Relaxed surfaces of NaMg6O12Sn2RbK2 (C2/m)

Miller indices refer to the conventional cell with roughly a = 5.4 Å, b = 9.3 Å, c = 11.3 Å, beta = 99.1°. A slab's termination, or an adsorbate's site, needn't be the most stable one. Unless it was free, the lattice is the bulk crystal's, which may come from another functional.

A (001) slab (4 K, 12 Mg, 2 Na, 24 O, 2 Rb and 4 Sn atoms), relaxed in r2SCAN:
48
Lattice="5.455 0 0 0 9.2838 0 0 0 27.0445" pbc="T T F"
Rb 1.223 4.382 8.132
K 4.364 1.458 8.285
K 0.853 7.767 8.266
O 0.004 6.125 9.897
O 2.666 7.767 9.921
O 2.689 1.531 9.986
O 5.407 3.07 9.955
O 2.716 4.622 10.105
O 5.439 9.279 10.058
Mg 4.464 7.698 10.896
Sn 1.806 0.003 10.991
Mg 1.793 3.051 10.998
Sn 4.528 4.627 10.961
Mg 1.806 6.198 10.989
Mg 4.526 1.529 11.112
O 0.732 4.634 12.244
O 3.762 6.261 12.226
O 3.478 0.004 12.263
O 1 1.596 12.27
O 3.747 3.029 12.278
O 1.045 7.671 12.256
Mg 2.724 1.566 13.529
Mg 0.004 3.076 13.516
Na 2.726 4.669 13.503
Mg 5.448 6.218 13.509
Mg 2.734 7.708 13.536
Na 0.002 9.257 13.542
O 1.995 0.008 14.8
O 4.436 1.613 14.766
O 1.728 3.046 14.774
O 4.704 4.638 14.782
O 1.682 6.255 14.789
O 4.421 7.664 14.819
Mg 3.657 3.113 15.932
Mg 0.934 1.591 16.047
Sn 3.655 0.015 16.083
Sn 0.921 4.639 16.053
Mg 3.718 6.227 16.148
Mg 0.921 7.727 16.056
O 0.011 0.019 16.939
O 2.744 4.646 16.987
O 2.776 1.571 17.09
O 0.039 3.111 17.058
O 0.062 6.159 17.123
O 2.723 7.801 17.148
K 3.819 3.184 18.759
K 1.875 6.158 18.779
Rb 1.504 0.26 18.913

A (13-3) slab (10 K, 30 Mg, 5 Na, 60 O, 5 Rb and 10 Sn atoms), relaxed in r2SCAN:
120
Lattice="9.4075 0 0 3.2452 13.256 0 0 0 25.7047" pbc="T T F"
Rb 11.095 8.102 7.402
K 7.944 8.033 7.849
K 4.846 7.876 7.898
O 3.238 10.449 7.891
O 6.269 10.351 7.876
O 9.443 10.21 7.975
Na 4.736 1.416 8.139
Mg 7.941 11.478 8.257
Mg 10.936 11.486 8.288
Sn 4.783 11.67 8.287
O 6.235 13.148 8.306
O 0.17 0.088 8.409
O 9.386 2.977 8.364
O 9.719 13.18 8.375
Mg 7.948 1.384 8.501
Mg 1.678 1.5 8.55
O 3.078 3.017 8.53
O 6.494 3.005 8.5
O 6.401 5.771 8.464
Mg 4.749 4.415 8.585
Mg 1.696 4.48 8.628
Sn 7.939 4.452 8.624
O 3.258 5.848 8.597
O 9.485 5.757 8.571
O 4.801 11.693 10.321
O 11.093 11.716 10.302
O 7.981 11.769 10.28
K 9.578 9.437 10.447
Rb 6.421 9.466 10.443
K 3.241 9.491 10.452
Mg 3.268 13.034 10.531
Mg 6.407 13.048 10.517
Sn 9.54 13.066 10.482
O 7.79 1.325 10.567
O 1.765 1.379 10.625
Mg 3.269 2.861 10.617
O 4.762 4.41 10.599
O 4.841 1.424 10.655
Mg 6.325 2.875 10.7
Na 9.495 2.894 10.692
O 7.785 4.432 10.686
O 1.785 4.523 10.723
Sn 3.262 6.023 10.673
Mg 6.399 6.008 10.697
Mg 9.578 6.088 10.678
O 11.155 7.374 10.819
O 4.83 7.283 10.855
O 7.983 7.321 10.855
O 9.552 13.166 12.547
O 0.096 0.005 12.572
O 6.419 13.185 12.589
Mg 4.77 1.231 12.771
Mg 7.885 1.232 12.787
Sn 1.652 1.289 12.783
O 3.117 2.792 12.766
O 6.505 2.813 12.847
Mg 7.98 4.346 12.849
O 9.475 5.853 12.769
K 4.902 10.99 12.846
O 9.586 2.892 12.935
Mg 1.673 4.399 12.856
Na 4.827 4.372 12.852
O 3.148 5.932 12.858
O 6.537 5.953 12.939
Mg 4.883 7.513 12.934
Sn 8.001 7.456 12.922
Mg 11.175 7.512 12.918
K 7.996 11.011 12.859
Rb 11.153 11 12.852
O 9.557 8.74 13.133
O 6.479 8.815 13.115
O 3.346 8.835 13.157
O 1.67 1.424 14.849
O 4.824 1.461 14.849
O 7.906 1.371 14.885
Mg 3.254 2.736 15.008
Sn 6.391 2.722 15.032
Mg 9.483 2.656 15.027
O 7.869 4.221 14.982
O 1.868 4.313 15.018
Mg 3.328 5.87 15.005
Na 9.566 5.851 15.013
O 4.891 4.335 15.105
Mg 6.384 5.884 15.088
O 4.812 7.321 15.05
O 1.864 7.42 15.138
O 7.888 7.366 15.079
Sn 3.359 8.935 15.223
Mg 6.492 8.953 15.188
Mg 9.63 8.967 15.174
Rb 6.477 12.535 15.262
K 9.658 12.509 15.252
K 3.32 12.564 15.258
O 4.917 10.232 15.425
O 8.097 10.308 15.383
O 11.213 10.284 15.403
O 6.395 2.897 17.108
O 9.576 2.988 17.134
Sn 1.714 4.293 17.081
Mg 4.905 4.33 17.12
Mg 7.957 4.265 17.077
O 3.252 2.974 17.241
O 3.159 5.74 17.205
O 6.575 5.727 17.174
Mg 7.975 7.245 17.155
Mg 11.112 7.361 17.204
O 9.675 5.767 17.341
O 9.483 8.657 17.296
O 3.179 8.821 17.329
O 6.664 8.853 17.399
Sn 8.115 10.331 17.418
Mg 4.957 10.523 17.448
Mg 11.37 10.515 17.417
Na 4.917 7.329 17.565
O 3.456 11.79 17.73
K 4.807 0.869 17.806
O 6.63 11.65 17.829
O 9.661 11.552 17.813
K 1.709 0.712 17.856
Rb 7.966 0.642 18.303

A (001) slab (8 K, 24 Mg, 4 Na, 48 O, 4 Rb and 8 Sn atoms), relaxed in r2SCAN with the first 54 atoms held:
96
Lattice="5.455 0 0 0 9.2838 0 0 0 38.189" pbc="T T F"
Na 0 0 13.522
Mg 2.728 1.586 13.522
Mg 0 3.056 13.522
Na 2.728 4.642 13.522
Mg 0 6.228 13.522
Mg 2.728 7.698 13.522
O 1.977 0 14.794
O 4.435 1.61 14.779
O 1.707 3.032 14.779
O 4.705 4.642 14.794
O 1.707 6.252 14.779
O 4.435 7.674 14.779
Sn 3.665 0 16.033
Sn 0.938 4.642 16.033
Mg 0.961 1.557 16.067
Mg 3.689 3.085 16.067
Mg 3.689 6.199 16.067
Mg 0.961 7.727 16.067
O 0 0 17.006
O 2.727 4.642 17.006
O 2.786 1.541 17.086
O 0.059 3.101 17.086
O 0.059 6.182 17.086
O 2.786 7.743 17.086
Rb 1.818 0 19.095
K 4.546 1.566 19.095
K 1.818 3.076 19.095
Rb 4.546 4.642 19.095
K 1.818 6.208 19.095
K 4.546 7.718 19.095
O 0.85 1.541 21.103
O 3.578 3.101 21.103
O 3.578 6.182 21.103
O 0.85 7.743 21.103
O 3.637 0 21.183
O 0.91 4.642 21.183
Mg 2.676 1.557 22.122
Mg 5.403 3.085 22.122
Mg 5.403 6.199 22.122
Mg 2.676 7.727 22.122
Sn 5.427 0 22.156
Sn 2.699 4.642 22.156
O 1.66 0 23.395
O 4.657 1.61 23.41
O 1.93 3.032 23.41
O 4.387 4.642 23.395
O 1.93 6.252 23.41
O 4.657 7.674 23.41
Na 3.637 0 24.667
Mg 0.909 1.586 24.667
Mg 3.637 3.056 24.667
Na 0.909 4.642 24.667
Mg 3.637 6.228 24.667
Mg 0.909 7.698 24.667
Rb 1.223 4.385 8.133
K 4.366 1.46 8.279
K 0.85 7.763 8.266
O 0.004 6.124 9.901
O 2.667 7.766 9.92
O 2.687 1.533 9.978
O 5.403 3.073 9.955
O 2.715 4.621 10.109
O 5.439 9.28 10.055
Mg 4.468 7.697 10.9
Sn 1.808 0.004 10.985
Mg 1.789 3.053 10.995
Sn 4.527 4.628 10.968
Mg 1.804 6.195 10.992
Mg 4.524 1.532 11.103
O 3.757 6.256 12.23
O 3.475 0.009 12.26
O 1 1.601 12.263
O 3.747 3.022 12.282
O 0.729 4.633 12.251
O 1.041 7.674 12.25
O 0.18 0.009 25.938
O 2.617 1.62 25.907
O 5.364 3.041 25.926
O 2.889 4.633 25.929
O 5.323 6.252 25.939
O 2.607 7.67 25.959
Mg 1.84 3.11 27.087
Sn 1.837 0.014 27.221
Mg 4.575 1.589 27.194
Sn 4.557 4.638 27.204
Mg 4.56 7.73 27.197
Mg 1.897 6.229 27.289
O 3.649 0.021 28.08
O 0.925 4.645 28.134
O 0.961 1.569 28.234
O 3.677 3.109 28.211
O 3.697 6.16 28.269
O 0.906 7.802 28.288
K 1.998 3.182 29.91
K 0.06 6.162 29.923
Rb 5.141 0.257 30.056
